Relaxed point defects in Mn3Sn2Ge (P6/mmm)

Each is one defect in a periodic cell, named by the atoms that it adds and removes. Nearby atoms may have rearranged, and its site needn't be the most stable one. Unless it was free, the lattice is the bulk crystal's, which may come from another functional.

One interstitial N atom (Ge12Mn36NSn24, net moment 88.7 μB), relaxed in r2SCAN with the lattice free:
73
Lattice="-5.1418 -9.0364 0.0108 -10.3967 0.0652 -0.0108 -0.014 0.0242 -13.8165" pbc="T T T"
Sn -13.038 -7.383 -11.599
Sn -5.238 -6.001 -11.551
Sn -10.404 -5.863 -11.599
Sn -10.359 -2.89 -11.562
Sn -7.743 -1.411 -11.554
Sn -7.827 -7.527 -11.543
Sn -5.189 -2.999 -11.533
Sn -2.587 -1.497 -11.533
N -10.946 -7.966 -9.568
Mn -12.803 -8.916 -9.265
Mn -9.194 -6.832 -9.265
Mn -11.817 -6.456 -9.259
Mn -10.369 -4.436 -9.258
Ge -10.364 0.077 -9.258
Mn -6.501 -6.785 -9.238
Mn -3.895 -6.766 -9.248
Ge -7.805 -4.514 -9.247
Mn -5.223 -4.546 -9.238
Ge -2.62 -4.444 -9.226
Mn -3.812 -2.38 -9.247
Mn -6.491 -2.304 -9.227
Mn -11.627 -2.176 -9.249
Mn -9.049 -2.188 -9.249
Mn -2.538 -0.022 -9.227
Ge -4.959 -0.393 -8.991
Sn -7.825 -7.539 -6.938
Sn -12.997 -7.416 -6.921
Sn -5.215 -6.041 -6.933
Sn -10.397 -5.914 -6.921
Sn -5.175 -3.051 -6.935
Sn -10.337 -2.93 -6.944
Sn -2.549 -1.535 -6.935
Sn -7.734 -1.418 -6.949
Ge -5.206 0.035 -4.654
Mn -12.942 -8.97 -4.633
Mn -6.485 -6.764 -4.632
Mn -3.883 -6.771 -4.621
Mn -11.673 -6.706 -4.626
Mn -9.078 -6.739 -4.633
Ge -7.778 -4.476 -4.64
Mn -5.185 -4.509 -4.625
Ge -2.58 -4.513 -4.625
Mn -10.37 -4.449 -4.632
Mn -3.887 -2.25 -4.642
Mn -11.678 -2.19 -4.636
Mn -9.075 -2.192 -4.642
Mn -6.479 -2.218 -4.643
Mn -2.618 0.011 -4.643
Ge -0.013 0.006 -4.64
Sn -12.971 -7.467 -2.338
Sn -7.783 -7.518 -2.332
Sn -10.365 -5.962 -2.338
Sn -5.186 -6.006 -2.333
Sn -5.192 -2.986 -2.336
Sn -10.381 -2.938 -2.344
Sn -2.597 -1.488 -2.336
Sn -7.773 -1.445 -2.343
Mn -3.891 -6.762 -0.053
Mn -10.374 -4.437 -0.064
Mn -12.942 -8.968 -0.037
Ge -10.351 -8.996 -0.022
Ge -5.154 -9.026 -0.026
Mn -6.489 -6.761 -0.033
Mn -11.676 -6.701 -0.047
Mn -9.08 -6.738 -0.037
Ge -7.782 -4.475 -0.036
Mn -5.19 -4.5 -0.035
Ge -2.583 -4.508 -0.038
Mn -9.076 -2.187 -0.043
Mn -6.48 -2.215 -0.036
Mn -3.889 -2.245 -0.028
Mn -1.286 -2.246 -0.035
Mn -2.62 0.013 -0.036
